Relaxed crystal structures

La2IrO4 (C2/m), relaxed in r2SCAN:
{"group": "C2/m", "cell": {"a": 13.347, "b": 4.02, "c": 4.039, "beta": 99.5}, "sites": [["La", "4i", 0.3637, 0, 0.4305], ["Ir", "2a", 0, 0, 0], ["O", "2b", 0, 0.5, 0], ["O", "2c", 0, 0, 0.5], ["O", "4i", 0.1914, 0, 0.2847]]}

La2ScO4 (I4/mmm), no spin, relaxed in r2SCAN:
{"group": "I4/mmm", "cell": {"a": 4.026, "c": 12.649}, "sites": [["La", "4e", 0, 0, 0.3512], ["Sc", "2a", 0, 0, 0], ["O", "4c", 0, 0.5, 0], ["O", "4e", 0, 0, 0.1701]]}

Y2AlO4 (I4/mmm), relaxed in r2SCAN:
{"group": "I4/mmm", "cell": {"a": 3.642, "c": 11.93}, "sites": [["Y", "4e", 0, 0, 0.351], ["Al", "2a", 0, 0, 0], ["O", "4c", 0, 0.5, 0], ["O", "4e", 0, 0, 0.1654]]}

SrLaAlO4 (I4mm), no spin, relaxed in r2SCAN:
{"group": "I4mm", "cell": {"a": 3.766, "c": 12.512}, "sites": [["La", "2a", 0, 0, 0.358], ["Sr", "2a", 0, 0, 0.6418], ["Al", "2a", 0, 0, 0.0053], ["O", "4b", 0, 0.5, -0.0043], ["O", "2a", 0, 0, 0.1623], ["O", "2a", 0, 0, 0.8389]]}

Cd2SiO4 (I4/mmm), relaxed in r2SCAN:
{"group": "I4/mmm", "cell": {"a": 3.519, "c": 11.798}, "sites": [["Cd", "4e", 0, 0, 0.3478], ["Si", "2a", 0, 0, 0], ["O", "4c", 0, 0.5, 0], ["O", "4e", 0, 0, 0.1561]]}

Cd2MnO4 (I4/mmm), relaxed in r2SCAN:
{"group": "I4/mmm", "cell": {"a": 3.668, "c": 11.749}, "sites": [["Cd", "4e", 0, 0, 0.3505], ["Mn", "2a", 0, 0, 0], ["O", "4c", 0, 0.5, 0], ["O", "4e", 0, 0, 0.1643]]}

Mn2SiO4 (I4/mmm), relaxed in r2SCAN:
{"group": "I4/mmm", "cell": {"a": 3.499, "c": 10.945}, "sites": [["Mn", "4e", 0, 0, 0.3483], ["Si", "2a", 0, 0, 0], ["O", "4c", 0, 0.5, 0], ["O", "4e", 0, 0, 0.1634]]}

Zn2SiO4 (I4/mmm), no spin, relaxed in r2SCAN:
{"group": "I4/mmm", "cell": {"a": 3.481, "c": 10.605}, "sites": [["Zn", "4e", 0, 0, 0.3473], ["Si", "2a", 0, 0, 0], ["O", "4c", 0, 0.5, 0], ["O", "4e", 0, 0, 0.1679]]}

Fe2SiO4 (C2/m), relaxed in r2SCAN:
{"group": "C2/m", "cell": {"a": 11.257, "b": 3.507, "c": 3.516, "beta": 107.15}, "sites": [["Fe", "4i", 0.3433, 0, 0.2568], ["Si", "2a", 0, 0, 0], ["O", "2b", 0, 0.5, 0], ["O", "2c", 0, 0, 0.5], ["O", "4i", 0.1659, 0, 0.1462]]}

BeIn2O4 (I4/mmm), no spin, relaxed in r2SCAN:
{"group": "I4/mmm", "cell": {"a": 3.436, "c": 11.529}, "sites": [["In", "4e", 0, 0, 0.3622], ["Be", "2a", 0, 0, 0], ["O", "4c", 0, 0.5, 0], ["O", "4e", 0, 0, 0.181]]}

BeHf2O4 (I4/mmm), relaxed in PBEsol:
{"group": "I4/mmm", "cell": {"a": 3.386, "c": 11.381}, "sites": [["Hf", "4e", 0, 0, 0.3567], ["Be", "2a", 0, 0, 0], ["O", "4c", 0, 0.5, 0], ["O", "4e", 0, 0, 0.1742]]}
